Relaxed structures from a DFT study of O at the coincidence interface of Rh(111) with β-Si3N4(0001)

They can include metastable forms and reference structures, such as a clean host or a free molecule. Learned potentials proposed many of the starting structures, and made any amorphous part.

A slab (N96ORh125Si72), relaxed in r2SCAN with the first 67 atoms held:
294
Lattice="13.4368 0 0 -6.7184 11.6366 0 0 0 34" pbc="T T F"
N 11.208 1.063 15.329
N 2.041 1.396 15.323
N 6.912 1.42 15.329
N 4.489 4.951 15.323
N 0.187 5.293 15.323
N 8.804 5.268 15.328
N -2.246 8.872 15.328
N 6.876 9.137 15.328
N 2.033 9.157 15.329
Si 5.164 1.599 15.392
Si -1.199 2.487 15.392
Si 9.484 3.669 15.429
Si -1.53 5.523 15.445
Si 5.546 6.323 15.445
Si 2.751 7.554 15.392
Si 5.152 9.348 15.429
Si -1.201 10.26 15.429
Si -4.018 11.432 15.445
N -2.229 3.907 15.501
N 4.496 7.736 15.501
N -2.269 11.634 15.501
N 2.239 3.88 16.629
N 8.957 0.001 16.717
Si 1.521 2.249 16.732
N -0.155 2.424 16.71
N 4.697 2.535 16.71
Si 4.01 4.074 16.732
Si 1.185 5.317 16.732
N 2.175 6.682 16.71
N -4.48 7.759 16.713
Si 10.708 0.245 16.761
Si 7.87 1.396 16.761
N 9.006 2.753 16.848
Si 8.342 6.039 16.802
N 6.59 6.101 16.846
N -1.86 6.539 16.846
Si -2.683 8.087 16.802
Si 7.775 9.151 16.802
Si 1.574 9.999 16.761
N 4.597 10.22 16.848
N -0.169 10.304 16.848
N -4.733 10.638 16.846
Rh 6.217 4.757 18.527
Rh -0.51 6.887 18.527
Rh -5.709 11.633 18.527
Rh 10.272 2.327 18.563
Rh 8.904 4.658 18.646
Rh -1.767 9.263 18.646
Rh 3.595 9.336 18.563
Rh 6.298 9.356 18.646
Rh -0.433 11.614 18.563
Rh -0.466 2.344 18.696
Rh 4.921 2.306 18.696
Rh 2.261 6.99 18.696
Rh 3.647 0.03 18.823
Rh 8.957 0.001 18.842
Rh 11.728 0.05 18.779
Rh 7.529 2.376 18.779
Rh -1.799 4.586 18.823
Rh -3.114 6.835 18.813
Rh 4.869 7.025 18.823
Rh 7.474 7.038 18.813
Rh 0.896 9.214 18.779
Rh -4.362 9.404 18.813
Rh 2.267 2.317 18.878
Rh 0.871 4.637 18.878
Rh 3.578 4.686 18.878
O 6.47 6.157 5.331
N 4.479 0.005 6.508
N -2.208 3.853 6.498
N 4.48 7.76 6.518
Si 5.529 6.232 6.589
N 11.193 1.026 6.706
N 2.025 1.424 6.715
N 6.941 1.397 6.712
N 0.223 5.287 6.716
N -2.245 8.805 6.718
N 1.988 9.138 6.727
N 6.944 9.233 6.73
N 4.434 4.966 6.753
N 8.881 5.331 6.758
Si 5.357 1.459 6.935
Si 12.029 2.371 6.932
Si 9.537 3.892 6.94
Si -1.361 5.316 6.947
Si 2.835 7.788 6.949
Si 5.35 9.164 6.936
Si 2.788 0.037 6.951
Si -1.423 10.158 6.95
Si 10.704 0.163 8.062
Si 7.936 1.404 8.064
Si 1.528 2.275 8.073
N 2.231 3.876 8.124
Si 3.975 4.085 8.083
Si 1.213 5.303 8.07
Si 8.223 6.168 8.058
N 6.482 6.348 8.129
N -4.477 7.767 8.118
Si -2.739 7.939 8.07
Si 7.928 9.178 8.078
Si 1.527 10.018 8.067
N 2.242 11.621 8.101
N 4.67 2.43 8.162
N -0.234 2.49 8.167
N 9.011 2.82 8.167
N -2.032 6.305 8.173
N 2.3 6.7 8.17
N 4.674 10.169 8.166
N -0.239 10.268 8.178
N -4.42 10.594 8.18
N 4.483 0.004 9.59
N 11.226 0.989 9.587
N 1.97 1.415 9.597
N 6.968 1.466 9.588
Si 5.22 1.618 9.623
Si -1.215 2.432 9.624
Si 9.429 3.719 9.626
N -2.239 3.879 9.579
N 4.5 4.876 9.598
N 0.244 5.345 9.596
N 8.69 5.3 9.596
Si -1.503 5.493 9.637
Si 5.519 6.309 9.559
Si 2.73 7.581 9.627
N 4.484 7.759 9.59
N -2.21 8.753 9.599
N 1.966 9.167 9.597
N 6.964 9.23 9.602
Si 5.214 9.364 9.631
Si -1.211 10.194 9.638
Si -3.999 11.467 9.643
Si 10.705 0.18 11.02
Si 7.93 1.422 11.021
Si 1.525 2.273 11.026
Si 3.99 4.069 11.024
Si 1.207 5.301 11.025
Si 8.231 6.15 11.02
N 6.484 6.33 11.046
Si -2.736 7.942 11.03
Si 7.924 9.175 11.032
Si 1.527 10.03 11.024
N 2.24 11.635 11.047
N -0.229 2.451 11.056
N 4.71 2.458 11.056
N 8.959 2.85 11.065
N 2.239 3.877 11.057
N -2.009 6.338 11.073
N 2.24 6.725 11.061
N 8.956 7.756 11.06
N -0.227 10.212 11.072
N 4.708 10.213 11.069
N -4.479 10.604 11.076
N 4.477 -0.001 12.534
N 11.214 1.023 12.476
N 1.995 1.407 12.48
N 6.946 1.444 12.476
Si 5.192 1.607 12.492
Si -1.207 2.461 12.492
Si 9.449 3.696 12.506
N -2.241 3.884 12.531
N 4.501 4.905 12.479
N 0.221 5.325 12.479
N 8.714 5.291 12.482
Si -1.53 5.493 12.518
Si 5.523 6.338 12.496
Si 2.736 7.571 12.493
N 4.482 7.758 12.534
N -2.224 8.786 12.486
N 1.996 9.171 12.48
N 6.939 9.199 12.487
Si 5.189 9.362 12.509
Si -1.205 10.218 12.512
Si -3.99 11.444 12.52
Si 10.706 0.182 13.905
Si 7.926 1.426 13.905
Si 1.52 2.269 13.903
N -0.228 2.453 13.93
N 4.708 2.457 13.931
N 2.24 3.88 13.945
Si 3.996 4.065 13.902
Si 1.204 5.308 13.903
Si 8.251 6.145 13.915
N 2.236 6.729 13.932
Si -2.734 7.957 13.918
Si 7.911 9.171 13.919
Si 1.522 10.032 13.906
N 8.957 0.001 13.954
N 8.963 2.844 13.962
N 6.505 6.319 13.965
N -2.008 6.357 13.971
N -4.48 7.758 13.964
N -0.225 10.22 13.964
N 4.698 10.212 13.963
N -4.501 10.599 13.973
Rh 0.89 1.524 20.922
Rh 6.286 1.528 20.852
Rh 11.619 1.544 20.85
Rh 4.947 3.885 20.922
Rh 0.877 6.217 20.921
Rh 8.921 6.185 20.913
Rh -3.104 8.508 20.912
Rh 2.248 8.555 20.851
Rh 4.916 8.554 20.949
Rh 7.617 8.569 20.912
Rh 3.631 1.54 20.978
Rh 8.953 1.556 20.957
Rh -0.479 3.837 20.979
Rh 2.238 3.872 21.033
Rh 7.598 3.891 20.963
Rh 10.287 3.852 20.952
Rh -1.785 6.183 20.962
Rh 3.564 6.249 20.978
Rh 6.25 6.205 20.963
Rh -0.454 8.508 20.965
Rh 0.888 10.849 20.957
Rh -4.467 10.873 20.963
Rh -1.767 10.855 20.953
Rh 3.593 10.857 20.96
Rh 6.292 10.863 20.966
Rh -0.441 0.771 23.134
Rh 2.244 0.773 23.149
Rh 4.942 0.771 23.141
Rh 7.616 0.775 23.128
Rh 10.303 0.767 23.127
Rh 6.266 3.105 23.134
Rh 8.947 3.104 23.144
Rh 11.637 3.083 23.143
Rh -0.449 5.419 23.149
Rh 4.921 5.428 23.149
Rh 10.289 5.416 23.13
Rh 0.89 7.746 23.134
Rh 3.574 7.767 23.141
Rh 6.268 7.768 23.128
Rh 8.957 7.752 23.093
Rh -3.122 10.074 23.131
Rh -0.45 10.068 23.145
Rh 2.233 10.079 23.128
Rh 4.938 10.086 23.146
Rh 0.886 3.099 23.167
Rh 3.585 3.09 23.167
Rh 2.244 5.433 23.165
Rh 7.595 5.434 23.152
Rh -1.791 7.733 23.152
Rh -5.806 10.091 23.154
Rh -0.458 2.318 25.312
Rh 2.241 2.321 25.339
Rh 4.934 2.316 25.312
Rh 7.61 2.316 25.323
Rh 10.294 2.318 25.305
Rh -1.799 4.644 25.324
Rh 0.894 4.646 25.338
Rh 3.58 4.65 25.337
Rh 6.268 4.643 25.323
Rh 8.953 4.648 25.319
Rh -3.144 6.972 25.298
Rh -0.443 6.977 25.323
Rh 2.241 6.987 25.311
Rh 4.925 6.983 25.323
Rh 7.614 6.986 25.297
Rh -4.472 9.298 25.3
Rh -1.79 9.3 25.32
Rh 0.9 9.304 25.323
Rh 3.583 9.31 25.304
Rh 6.272 9.305 25.32
Rh -5.828 11.635 25.324
Rh -3.129 11.627 25.324
Rh -0.443 11.628 25.304
Rh 2.239 11.63 25.311
Rh 4.924 11.635 25.324
Rh 0.895 1.548 27.476
Rh 3.587 1.544 27.479
Rh 6.271 1.544 27.472
Rh 8.955 1.545 27.47
Rh 11.64 1.551 27.471
Rh -0.455 3.874 27.481
Rh 2.239 3.876 27.492
Rh 4.926 3.876 27.475
Rh 7.612 3.878 27.477
Rh 10.298 3.877 27.475
Rh -1.791 6.205 27.46
Rh 0.896 6.205 27.474
Rh 3.584 6.209 27.479
Rh 6.272 6.202 27.46
Rh 8.956 6.206 27.46
Rh -3.138 8.528 27.462
Rh -0.449 8.528 27.479
Rh 2.243 8.533 27.471
Rh 4.927 8.532 27.475
Rh 7.617 8.529 27.463
Rh -4.483 10.858 27.462
Rh -1.791 10.856 27.476
Rh 0.899 10.858 27.471
Rh 3.581 10.862 27.472
Rh 6.271 10.859 27.478
